Relaxed structures: Hf3Si on amorphous Al2O3

The learned potential PET-MAD made the oxide and the electrode by melting and quenching. DFT then relaxed the atoms toward forces of 0.1 eV/Å.

A periodic stack of oxide and electrode (Al58Hf45O87Si15), relaxed in r2SCAN:
205
Lattice="10.5 0 0 0 10.5 0 0 0 26.6357" pbc="T T T"
O 7.877 8.078 0.083
Al 10.266 3.039 0.506
O 2.216 5.576 0.486
O 7.28 5.325 0.7
Al 0.593 6.029 0.758
O 4.648 1.365 1.115
O 1.557 2.894 1.149
O 4.451 4.248 1.173
O 9.453 1.623 1.373
O 6.896 2.84 1.426
O 2.861 9.288 1.369
Al 5.309 10.099 1.405
O 10.195 4.619 1.476
O 7.081 10.411 1.509
Al 10.315 0.058 1.617
Al 7.617 8.673 1.748
O 5.832 8.31 1.841
Al 3.138 5.207 1.897
Al 7.793 1.437 1.985
Al 5.197 2.821 1.968
O 0.671 7.351 1.999
O 9.321 9.258 2.337
O 1.218 0.71 2.385
Al 7.348 5.524 2.458
Al 2.204 8.066 2.475
O 3.458 6.857 2.603
O 8.104 7.141 2.671
Al 2.835 0.078 2.871
Al 1.665 2.561 2.883
Al 5.117 7.289 3.074
O 4.623 10.227 3.086
Al 9.887 4.385 3.22
Al 9.767 7.613 3.159
O 2.404 4.37 3.298
O 5.818 5.688 3.317
O 8.153 4.224 3.393
O 3.036 1.722 3.605
O 7.735 1.455 3.728
O 5.591 3.06 3.674
O 2.042 9.22 3.849
O 0.223 2.995 3.907
O 10.087 5.935 3.89
Al 7.31 3.081 4.516
O 5.322 8.156 4.625
Al 5.086 4.43 4.704
Al 5.226 9.94 4.712
O 10.32 8.132 4.804
O 10.018 0.358 4.925
Al 2.561 4.819 5.097
O 4.025 5.847 5.141
Al 0.759 9.567 5.152
Al 8.272 0.626 5.289
Al 3.237 1.806 5.384
Al 10.427 2.096 5.49
O 3.673 3.49 5.529
Al 10.443 6.485 5.512
O 3.918 0.17 5.638
O 6.643 10.482 5.614
O 8.586 2.45 5.756
O 6.468 4.149 5.773
O 1.589 1.676 5.934
O 1.272 5.509 5.957
Al 4.819 7.135 5.985
O 9.18 6.389 6.697
O 1.495 9.515 6.771
O 3.929 8.181 7.007
O 5.996 6.457 7.122
Al 3.271 9.833 7.178
Al 6.338 4.522 7.594
Hf 7.77 7.529 7.722
Hf 6.519 0.139 7.839
Hf 0.936 1.048 7.93
Hf 8.779 2.359 8.002
Si 9.068 10.014 8.084
Hf 9.896 5.604 8.499
Hf 4.829 7.75 8.886
Hf 0.804 8.735 8.921
Hf 3.743 1.021 9.308
Hf 6.342 2.546 9.881
Hf 0.571 3.002 10.188
Hf 7.216 5.321 10.32
Hf 2.034 6.525 10.284
Hf 8.514 8.093 10.441
Hf 3.952 4.336 10.477
Si 1.38 0.416 10.63
Hf 9.159 0.634 10.599
Hf 6.033 9.929 10.681
Si 9.827 5.728 11.133
Hf 3.283 9.083 11.107
Hf 5.412 7.032 11.824
Hf 3.581 1.662 12.11
Hf 0.409 8.397 12.102
Hf 8.736 3.339 12.321
Si 6.68 1.389 12.425
Hf 1.29 4.564 12.431
Hf 5.769 4.074 12.9
Hf 0.496 1.424 13.063
Hf 8.188 6.444 13.147
Hf 8.384 9.712 13.233
Hf 2.959 6.915 13.35
Hf 5.275 9.52 13.547
Si 0.429 6.411 14.212
Si 5.118 1.697 14.321
Hf 2.955 3.615 14.557
Si 7.616 4.467 14.903
Hf 7.941 1.795 14.964
Hf 2.845 0.601 15.144
Hf 10.303 3.869 15.216
Hf 5.488 6.233 15.158
Si 7.124 8.306 15.216
Hf 0.777 8.902 15.31
Si 3.584 8.461 15.422
Si 0.139 1.261 15.761
Hf 9.048 6.745 16.115
Hf 2.213 6.121 16.432
Hf 5.612 10.235 16.386
Hf 5.001 3.116 16.498
Hf 8.739 9.875 16.786
Si 7.11 1.746 17.522
Hf 2.01 3.063 17.579
Si 1.1 0.116 17.654
Hf 7.497 4.478 17.695
Si 10.344 4.971 17.744
Si 4.834 5.595 17.706
Si 3.683 0.948 17.793
Hf 6.664 7.631 17.906
Hf 3.257 8.829 18.033
Hf 9.681 2.11 18.247
Hf 0.163 8.076 18.287
O 2.552 3.665 19.539
Al 3.084 5.417 19.572
Al 7.137 1.039 19.843
O 7.614 4.591 19.897
O 4.184 8.582 19.868
Al 9.43 4.62 19.99
O 6.905 7.172 19.993
O 8.653 1.805 20.188
O 7.068 9.747 20.163
O 9.951 8.006 20.297
Al 6.237 5.575 20.518
O 2.144 6.749 20.542
Al 8.178 8.359 20.489
Al 5.31 9.826 20.539
O 0.058 3.349 20.645
O 0.966 1.116 20.827
O 4.442 5.366 20.849
Al 1.891 2.742 20.896
O 5.642 1.11 20.977
Al 0.534 7.008 21.306
Al 9.858 1.581 21.45
O 10.005 5.581 21.409
Al 3.45 7.931 21.373
O 3.005 1.567 21.94
O 2.148 9.034 21.931
O 9.387 10.498 22.028
Al 1.789 0.263 22.097
O 2.099 4.172 22.146
O 4.799 9.265 22.118
O 7.987 8.099 22.276
Al 4.67 1.755 22.377
Al 0.313 4.248 22.373
O 6.602 5.521 22.412
Al 3.673 4.975 22.584
O 4.956 3.458 22.732
O 3.595 6.885 22.785
O 10.389 2.553 22.895
O 0.63 7.189 23.127
Al 7.017 7.014 23.242
Al 8.689 9.497 23.175
Al 6.464 4.037 23.463
O 7.782 2.859 23.56
Al 1.661 8.553 23.6
Al 5.524 9.653 23.667
O 7.188 10.229 23.802
O 1.177 10.295 23.764
O 4.851 0.819 23.941
O 10.146 4.784 23.975
O 5.722 7.911 24.103
Al 9.822 6.516 24.319
Al 9.601 3.033 24.41
O 3.708 5.215 24.417
O 9.497 8.549 24.404
Al 7.603 1.307 24.459
Al 4.147 6.984 24.549
O 7.947 6.403 24.618
O 9.286 1.066 24.771
O 2.847 8.328 24.97
Al 0.444 0.576 25.207
O 6.155 4.296 25.216
O 0.646 2.46 25.559
O 3.829 2.826 25.695
Al 4.915 1.338 25.79
O 6.618 1.821 25.785
Al 4.473 4.619 25.9
O 2.224 0.57 25.99
O 8.917 3.467 26.04
O 5.077 6.467 26.079
Al 6.894 6.605 26.136
O 10.322 6.853 26.055
Al 9.493 8.456 26.12
O 4.811 9.988 26.211
Al 2.284 2.312 26.293
Al 3.086 9.563 26.264
Al 7.229 3.595 26.475
O 10.447 9.885 26.587

A periodic stack of oxide and electrode (Al58Hf45O87Si15), relaxed in r2SCAN:
205
Lattice="10.5 0 0 0 10.5 0 0 0 27.2307" pbc="T T T"
O 6.089 2.973 0.072
O 8.911 4.204 0.282
Al 2.792 5.332 0.321
O 6.354 5.44 0.288
Al 0.231 0.083 0.394
O 3.906 0.883 0.408
Al 5.672 1.28 0.403
O 1.601 9.401 0.621
Al 3.416 9.637 0.598
Al 2.581 2.013 0.726
O 0.992 5.503 0.922
Al 0.992 7.396 0.894
Al 7.257 4.063 0.984
Al 5.659 7.035 0.959
O 9.656 7.56 0.991
O 3.068 3.653 1.079
O 4.041 6.242 1.413
O 4.806 8.88 1.414
Al 10.039 4.783 1.556
O 10.185 0.713 1.991
O 6.093 0.87 2.089
O 7.833 9.22 2.053
O 2.177 1.747 2.41
O 6.611 7.016 2.415
Al 6.121 9.569 2.417
O 1.84 7.52 2.505
O 7.351 3.461 2.606
O 0.044 3.555 2.731
O 8.963 5.679 2.706
Al 8.513 7.525 2.722
Al 9.03 10.224 2.91
Al 3.011 3.313 2.999
Al 3.236 6.492 2.993
Al 0.587 1.851 3.184
O 2.449 4.981 3.339
O 9.914 8.735 3.377
Al 6.529 2.043 3.481
O 4.608 2.76 3.618
O 8.059 0.802 3.901
Al 8.155 4.502 3.934
Al 0.905 8.02 3.921
O 5.694 8.972 4.008
Al 6.152 7.053 4.144
Al 0.792 4.647 4.197
O 1.701 3.079 4.54
O 4.185 6.968 4.463
O 7.873 7.627 4.457
O 0.396 0.872 4.702
O 6.706 5.359 4.685
O 0.767 6.441 4.826
O 7.358 2.905 5.046
O 9.613 4.428 5.013
O 1.957 8.889 4.959
O 5.787 1.07 5.149
Al 4.443 2.253 5.326
Al 5.631 9.843 5.5
Al 7.749 1.067 5.668
Al 3.222 7.952 5.733
O 3.114 1.294 5.884
Al 1.43 1.92 5.889
Al 6.541 4.208 6.045
Al 8.226 8.285 6.038
O 7.257 9.779 6.137
Al 10.48 10.266 6.103
O 4.826 3.713 6.197
O 10.011 8.539 6.25
O 4.226 9.282 6.381
Al 0.569 7.024 6.554
O 9.157 0.823 6.729
Al 9.693 4.212 6.783
O 0.388 2.918 6.911
O 7.721 7.109 7.143
O 2.216 7.372 7.117
O 1.214 0.407 7.182
Al 3.029 10.483 7.22
O 10.498 5.643 7.456
Si 7.686 3.814 8.275
Hf 4.785 3.968 8.293
Hf 9.989 1.83 8.536
Si 4.333 1.373 8.777
Hf 7.572 6.702 9.004
Si 2.463 3.002 9.224
Si 4.872 6.482 9.234
Hf 2.401 7.639 9.302
Hf 4.844 9.355 9.449
Hf 6.856 1.524 9.614
Hf 10.424 5.206 9.597
Hf 1.999 0.136 10.008
Si 7.637 9.121 10.245
Si 8.787 3.178 10.713
Hf 6.311 4.512 10.691
Hf 10.135 7.802 10.869
Hf 3.102 5.111 10.982
Hf 4.247 2.137 11.273
Hf 0.981 2.658 11.336
Hf 9.157 0.544 11.452
Hf 5.625 7.36 11.693
Hf 3.404 9.066 12.125
Hf 6.17 10.317 12.084
Hf 8.473 5.467 12.406
Hf 6.829 2.597 12.727
Si 2.453 0.986 12.835
Hf 0.674 5.235 12.803
Si 9.438 2.811 13.101
Hf 0.675 9.527 13.054
Hf 8.259 8.487 13.15
Hf 5.822 5.275 13.712
Hf 3.267 3.624 13.788
Hf 2.975 6.757 13.808
Hf 4.696 0.937 14.361
Hf 7.949 0.6 14.483
Hf 0.754 1.847 14.744
Hf 5.58 8.405 14.821
Hf 10.395 7.263 14.983
Si 7.704 6.61 15.185
Hf 8.866 4.127 15.334
Hf 2.417 9.497 15.531
Si 10.164 9.91 15.577
Hf 1.273 4.637 15.819
Hf 6.217 2.997 15.945
Hf 4.216 5.629 16.155
Si 6.01 0.225 16.704
Hf 3.224 2.399 16.791
Si 1.895 7.08 16.771
Hf 8.024 8.707 16.858
Hf 8.783 1.231 17.095
Si 1.169 0.727 17.213
Hf 4.317 8.396 17.726
Hf 9.93 5.978 17.788
Hf 6.616 6.117 17.774
Si 8.113 3.77 18.033
Si 4.923 4.003 18.123
Hf 0.358 8.878 18.079
Hf 0.28 3.024 18.27
Hf 2.377 5.086 18.562
Hf 6.361 1.938 18.921
Al 9.334 0.789 19.697
O 3.601 7.942 19.78
O 6.487 6.412 20.037
O 10.47 2.154 20.15
O 0.57 8.889 20.149
Al 6.038 4.424 20.514
O 2.089 4.521 20.476
Al 0.511 5.599 20.676
Al 4.877 6.996 20.684
O 5.933 2.605 20.822
Al 2.123 8.324 20.757
O 9.544 6.72 20.878
O 4.539 5.258 21.173
Al 7.844 6.457 21.241
O 9.151 10.396 21.224
Al 9.565 8.618 21.303
O 1.703 6.812 21.574
Al 3.224 4.034 21.74
Al 0.356 2.66 21.763
O 5.207 8.245 21.891
O 6.715 0.221 21.957
O 7.212 4.928 21.978
O 7.898 8.038 22.041
O 2.101 2.53 22.082
O 0.042 4.428 22.093
O 2.478 9.341 22.21
Al 5.681 1.635 22.356
Al 8.345 0.912 22.687
O 4.393 2.989 22.835
Al 6.753 9.147 22.759
O 9.779 1.92 22.888
O 10.358 8.719 22.908
O 4.314 0.465 23.004
Al 4.144 9.092 23.04
Al 2.142 6.468 23.215
Al 3.069 1.672 23.286
O 7.102 2.292 23.259
O 2.886 4.923 23.318
Al 1.196 9.736 23.4
Al 7.173 4.009 23.528
Al 10.302 4.675 23.801
O 1.593 0.797 24.036
O 3.239 7.644 23.98
O 0.569 6.261 24.073
O 8.125 10.239 24.062
O 5.655 8.982 24.175
Al 3.959 4.026 24.392
Al 10.229 7.805 24.429
O 8.636 4.471 24.462
O 5.784 4.31 24.669
O 3.028 2.574 24.923
O 1.124 8.84 24.995
O 0.376 3.574 25.149
Al 1.35 2.092 25.229
O 8.939 7.515 25.453
Al 2.619 8.101 25.562
Al 8.148 0.383 25.683
Al 9.218 3.513 25.879
Al 5.705 9.145 25.891
O 8.725 1.928 26.024
O 3.809 4.862 26.093
O 3.928 9.089 26.206
O 6.439 0.212 26.415
Al 5.481 4.434 26.397
O 2.216 6.996 26.819
O 9.249 9.922 26.805
O 1.201 1.486 26.912
O 6.664 8.036 26.935
Al 8.554 8.21 26.966

A periodic stack of oxide and electrode (Al58Hf45O87Si15), relaxed in r2SCAN:
205
Lattice="10.5 0 0 0 10.5 0 0 0 27.1862" pbc="T T T"
O 4.889 2.153 0.108
O 6.999 3.884 0.201
O 10.491 7.303 0.278
Al 5.311 3.868 0.416
Al 6.033 8.296 0.537
O 0.538 1.585 0.741
Al 2.575 5.306 0.736
O 6.043 10.048 0.654
Al 0.694 3.367 0.932
O 7.819 8.032 0.857
O 4.156 8.218 0.906
Al 5.857 1.114 1.278
O 0.729 9.501 1.385
Al 7.969 3.539 1.571
O 2.364 3.656 1.596
O 9.725 3.816 1.863
O 1.916 6.493 1.93
O 7.447 1.781 1.978
Al 0.539 7.718 1.986
Al 0.825 0.574 2.203
O 4.932 4.044 2.167
O 6.041 7.129 2.316
Al 4.35 7.785 2.623
O 4.778 1.433 2.667
Al 3.527 2.854 2.684
O 7.625 4.884 2.704
O 9.505 6.881 2.699
Al 7.861 7.668 2.655
O 2.329 1.119 2.877
Al 5.882 5.338 2.94
Al 8.167 0.658 3.166
O 9.928 0.675 3.243
O 7.703 9.438 3.237
Al 9.51 5.118 3.292
O 3.884 6.342 3.515
Al 3.739 0.344 3.581
O 0.786 4.962 3.813
Al 2.023 6.318 3.777
O 1.169 7.969 3.782
O 4.253 9.148 3.787
O 3.076 3.369 4.376
O 7.647 7.298 4.593
O 5.873 5.178 4.66
O 8.079 1.127 4.925
Al 1.379 3.733 4.964
O 8.902 4.778 5.036
Al 7.75 9.005 5.002
Al 10.003 0.805 5.067
O 0.075 2.51 5.136
O 3.838 0.931 5.211
Al 0.492 8.717 5.24
Al 7.407 5.707 5.386
Al 4.336 5.84 5.432
O 9.384 9.477 5.44
O 1.107 10.43 5.424
O 2.526 6.023 5.503
Al 4.749 8.936 5.609
Al 4.001 2.692 5.825
O 6.327 9.811 5.757
O 4.986 7.316 6.065
O 5.757 2.401 6.22
Al 6.844 1.004 6.257
Al 9.612 3.6 6.339
Al 2.495 0.482 6.391
O 0.478 7.47 6.478
O 0.842 4.371 6.594
O 4.331 4.4 6.618
O 3.359 9.414 6.598
O 2.568 2.221 6.852
O 7.065 5.222 7.035
Al 1.569 6.037 7.033
Al 5.895 3.805 7.381
O 7.177 0.866 7.997
Hf 10.425 8.07 8.389
Hf 2.901 8.668 8.439
Hf 1.896 3.351 8.531
Hf 8.547 2.193 8.803
Si 0.974 10.486 9.043
Hf 7.562 5.257 9.05
Si 7.863 7.994 9.224
Hf 4.374 5.622 9.27
Si 4.606 2.911 9.701
Hf 6.357 10.291 9.787
Si 10.179 4.354 9.858
Hf 1.789 6.302 9.876
Hf 3.222 0.746 10.435
Si 4.204 8.238 10.63
Hf 9.358 9.737 10.699
Hf 0.352 1.853 10.921
Hf 9.529 6.758 11.067
Si 8.009 1.39 11.243
Hf 6.533 7.095 11.359
Hf 2.613 3.859 11.487
Si 5.531 4.51 11.511
Hf 1.673 8.875 11.461
Hf 8.271 4.056 11.766
Hf 5.536 1.835 12.125
Si 1.169 6.426 12.655
Hf 3.833 6.375 12.713
Hf 4.45 9.515 13.03
Hf 7.449 9.663 13.017
Si 0.615 3.272 13.221
Si 10.274 9.746 13.293
Hf 1.929 0.766 13.404
Hf 8.942 1.712 13.687
Hf 9.365 7.391 14.107
Hf 6.211 4.005 14.298
Hf 6.292 7.129 14.315
Hf 3.502 3.003 14.375
Hf 9.098 4.521 14.723
Hf 2.103 8.284 14.827
Hf 5.719 0.927 15.07
Hf 1.394 5.351 15.096
Hf 0.691 2.372 15.721
Hf 4.201 5.797 15.838
Si 4.689 9.002 15.849
Hf 10.017 10.139 15.978
Hf 7.396 8.663 16.444
Hf 2.944 0.6 16.505
Hf 8.04 2.237 16.562
Hf 4.983 2.994 17.018
Hf 7.124 5.43 17.027
Hf 9.981 6.944 17.083
Si 9.898 4.184 17.3
Si 2.201 6.772 17.328
Si 1.466 9.019 17.409
Hf 2.085 4.186 17.888
Hf 4.834 7.452 18.03
Hf 5.598 10.478 17.983
Si 8.331 0.061 18.221
Hf 10.475 1.694 18.472
Hf 10.165 8.95 19.235
Al 7.657 2.528 19.306
Hf 7.426 8.129 19.338
O 2.218 4.741 20.026
Al 2.436 6.55 20.038
O 9.325 2.451 20.138
O 4.026 7.408 20.159
O 1.217 7.802 20.527
O 6.069 9.588 20.479
O 6.38 2.113 20.683
O 7.68 6.109 20.691
Al 9.379 6.613 20.732
O 1.396 2.107 20.977
O 8.894 8.336 21.134
Al 4.593 8.802 21.067
O 3.211 9.983 21.167
O 0.233 10.293 21.19
Al 6.691 0.503 21.359
O 3.842 2.628 21.445
Al 2.309 3.636 21.37
Al 10.124 1.64 21.464
Al 1.645 9.2 21.465
Al 2.826 1.165 21.656
O 8.374 0.596 21.818
Al 5.54 3.24 21.9
O 5.299 5.097 21.944
Al 7.073 5.388 22.147
O 2.581 6.223 22.118
Al 9.284 9.664 22.116
O 10.046 6.192 22.363
O 7.377 3.656 22.525
Al 4.236 6.341 22.705
O 4.83 8.086 22.732
O 5.697 0.284 22.832
Al 1.129 6.788 22.972
O 10.149 2.293 23.112
O 1.386 8.567 23.074
O 2.032 0.701 23.207
O 2.14 3.617 23.185
O 7.453 6.351 23.568
O 5.109 2.951 23.718
Al 8.58 2.973 23.73
O 9.646 9.754 23.805
Al 1.312 2.157 24.1
Al 9.301 5.947 24.149
Al 5.91 1.453 24.173
Al 5.134 9.389 24.173
Al 3.593 3.784 24.259
Al 0.958 9.915 24.251
O 4.062 5.562 24.353
O 7.678 1.487 24.531
O 9.095 4.316 24.637
O 0.589 6.295 24.576
O 6.938 9.153 24.656
Al 7.138 7.381 24.957
Al 8.392 10.326 24.957
O 4.824 0.469 25.123
O 0.627 0.968 25.245
O 2.844 2.579 25.334
O 4.065 8.397 25.26
O 8.795 7.227 25.456
O 1.299 9.073 25.785
Al 4.242 6.561 25.878
Al 3.713 1.294 26.244
Al 0.878 6.377 26.277
O 5.967 7.086 26.258
O 9.261 9.931 26.458
O 2.567 6.86 26.584
Al 2.933 8.79 26.636
Al 0.722 0.051 26.814
Al 9.128 8.212 26.905
O 2.751 0.077 27.016
O 1.072 4.749 27.004
O 4.164 5.066 27.013

A periodic stack of oxide and electrode (Al58Hf45O87Si15), relaxed in r2SCAN:
205
Lattice="10.5 0 0 0 10.5 0 0 0 27.0306" pbc="T T T"
Al 1.395 8.248 0.047
Al 3.606 1.286 0.221
O 4.5 2.797 0.153
O 5.544 7.615 0.327
Al 9.198 5.375 0.517
Al 2.001 5.596 0.538
O 4.967 0.02 0.564
O 8.629 3.667 0.727
Al 4.332 8.88 0.715
Al 6.065 3.293 0.769
Al 9.662 9.758 0.752
Al 6.685 0.146 0.95
O 8.057 6.477 1.05
O 9.753 0.946 1.128
O 7.02 1.843 1.069
O 0.329 5.189 1.075
O 2.216 7.19 1.369
O 1.02 9.542 1.362
Al 6.441 6.494 1.5
Al 1.121 0.964 1.661
O 5.625 4.843 1.705
Al 8.769 2.247 1.879
O 2.94 1.424 2.113
O 9.338 8.696 2.073
O 2.479 4.628 2.154
O 3.974 8.997 2.467
O 0.177 2.669 2.574
Al 0.739 4.362 2.62
O 6.744 9.844 2.586
Al 4.124 4.839 2.758
Al 2.844 7.675 2.909
O 6.738 7.264 3.117
Al 7.958 8.585 3.118
Al 0.221 9.135 3.223
O 4.132 6.516 3.33
O 0.71 0.324 3.43
O 8.004 2.093 3.443
Al 5.178 9.843 3.51
Al 3.546 2.089 3.645
O 5.031 1.048 3.987
O 4.404 3.648 4.019
O 10.385 4.949 3.98
O 1.544 8.113 4.004
Al 0.429 1.85 4.203
Al 5.491 7.033 4.374
O 9.24 8.819 4.372
O 2.034 2.661 4.539
Al 6.778 1.615 4.572
O 5.283 8.72 4.861
O 5.898 5.612 5.267
O 2.396 5.843 5.461
O 7.274 0.21 5.567
O 9.968 1.613 5.619
Al 9.984 5.2 5.629
Al 2.23 4.128 5.701
Al 1.653 7.403 5.75
O 6.529 2.849 5.825
Al 5.185 4.04 5.859
O 10.433 6.894 6.032
Al 9.271 8.2 5.986
O 7.647 7.639 6.23
Al 8.687 0.619 6.514
O 0.586 4.043 6.477
O 8.454 4.954 6.537
O 3.621 3.523 6.637
Al 6.913 6.096 6.75
O 1.858 8.861 6.781
Hf 6.11 9.031 6.912
O 9.716 9.666 6.906
Al 0.06 2.508 7.209
O 1.424 1.383 7.29
Al 7.519 3.467 7.301
O 8.774 2.162 7.542
O 6.15 4.619 7.498
Al 0.877 10.176 7.644
Si 4.724 7.035 7.963
Si 4.771 0.21 8.348
Hf 3.087 2.262 8.36
Hf 2.937 8.846 8.727
Hf 9.021 8.842 9.101
Si 6.982 10.454 9.062
Hf 9.981 5.54 9.15
Hf 2.888 5.783 9.406
Si 5.737 2.192 9.554
Hf 5.982 4.865 9.625
Hf 8.558 2.077 9.783
Si 1.027 3.545 10.028
Si 0.935 7.574 9.967
Hf 5.692 8.208 10.182
Si 7.909 6.628 10.328
Hf 0.632 10.392 10.592
Hf 4.099 0.358 10.97
Hf 3.68 3.402 10.995
Hf 7.929 10.087 11.629
Hf 9.022 4.427 11.735
Si 4.054 6.161 11.778
Hf 9.729 7.664 12.028
Hf 2.562 8.501 11.952
Hf 6.467 2.486 12.219
Hf 1.441 5.457 12.227
Si 9.261 1.775 12.4
Hf 6.528 5.955 12.633
Hf 1.541 2.344 12.68
Hf 5.712 9.013 13.263
Hf 0.252 10.276 13.563
Hf 4.072 3.935 13.741
Hf 3.91 0.676 13.866
Si 8.846 5.87 14.096
Hf 7.565 0.867 14.608
Hf 3.543 7.21 14.597
Hf 10.007 3.249 14.738
Hf 0.557 7.407 14.718
Hf 7.016 3.962 14.848
Hf 8.406 8.64 14.888
Si 2.247 9.554 15.516
Hf 6.407 6.742 15.634
Hf 2.199 1.977 15.748
Hf 1.804 5.03 15.946
Si 4.586 4.839 16.1
Hf 5.181 9.463 16.167
Hf 10.311 0.11 16.357
Hf 5.395 1.963 16.5
Si 8.243 2.541 16.826
Hf 9.266 5.519 16.765
Si 9.302 8.389 17.393
Hf 1.426 7.929 17.604
Hf 4.252 6.842 17.833
Hf 0.279 2.645 17.92
Hf 6.396 4.638 17.933
Hf 7.752 0.03 17.975
Hf 3.081 0.299 18.073
Hf 3.392 3.689 18.21
Hf 7.088 7.52 18.482
O 8.26 5.626 18.842
Si 5.215 9.307 18.926
Al 9.329 4.328 19.492
Al 9.759 6.926 19.456
O 0.791 7.9 19.642
O 2.328 3.888 19.934
O 2.716 0.864 20.104
O 0.305 2.117 20.094
O 8.472 0.374 20.294
O 10.438 5.479 20.312
O 8.407 7.711 20.515
Al 4.818 4.885 20.566
Al 9.225 1.881 20.835
O 6.357 5.83 20.837
Al 3.851 10.179 20.842
Al 1.975 2.373 20.871
O 8.424 3.559 20.895
Al 1.59 5.173 21.051
Al 1.19 8.32 21.247
Al 8.687 9.37 21.176
O 3.482 5.79 21.414
O 2.842 8.822 21.511
Al 7.194 4.535 21.782
Al 6.909 7.289 21.829
O 5.753 3.535 21.957
O 10.367 9.287 21.98
O 1.301 6.752 22.097
O 3.247 2.412 22.189
O 1.167 3.703 22.16
O 4.71 0.27 22.29
Al 3.625 7.376 22.326
O 5.31 7.917 22.367
O 7.456 9.033 22.408
O 9.483 1.799 22.605
Al 4.961 2.126 22.847
O 7.653 5.927 22.903
Al 5.931 9.733 23.123
Al 10.339 3.208 23.48
Al 2.593 3.473 23.484
O 6.618 1.016 23.579
O 10.026 4.967 23.668
Al 0.823 6.176 23.717
Al 10.49 9.25 23.78
Al 8.333 1.205 23.87
O 2.291 5.185 24.014
O 3.061 7.741 24.041
O 10.095 7.496 24.073
O 4.239 3.216 24.285
Al 8.743 6.217 24.291
O 1.276 2.507 24.376
O 1.461 9.982 24.446
O 9.05 10.126 24.42
O 8.864 2.616 24.816
O 5.258 9.069 24.759
Al 3.38 9.4 24.874
O 4.933 6.041 25.096
O 7.593 7.542 25.119
Al 1.792 1.075 25.247
Al 3.107 6.265 25.179
O 3.51 0.664 25.372
Al 5.844 7.495 25.463
Al 4.672 4.123 25.742
Al 8.563 8.9 25.651
O 8.854 5.276 25.815
Al 8.17 3.666 25.989
O 1.525 6.705 26.069
O 6.447 3.915 26.163
O 10.181 8.731 26.427
O 3.279 4.992 26.524
O 3.045 8.829 26.558
O 1.752 1.322 27.003
O 7.899 9.803 27.017
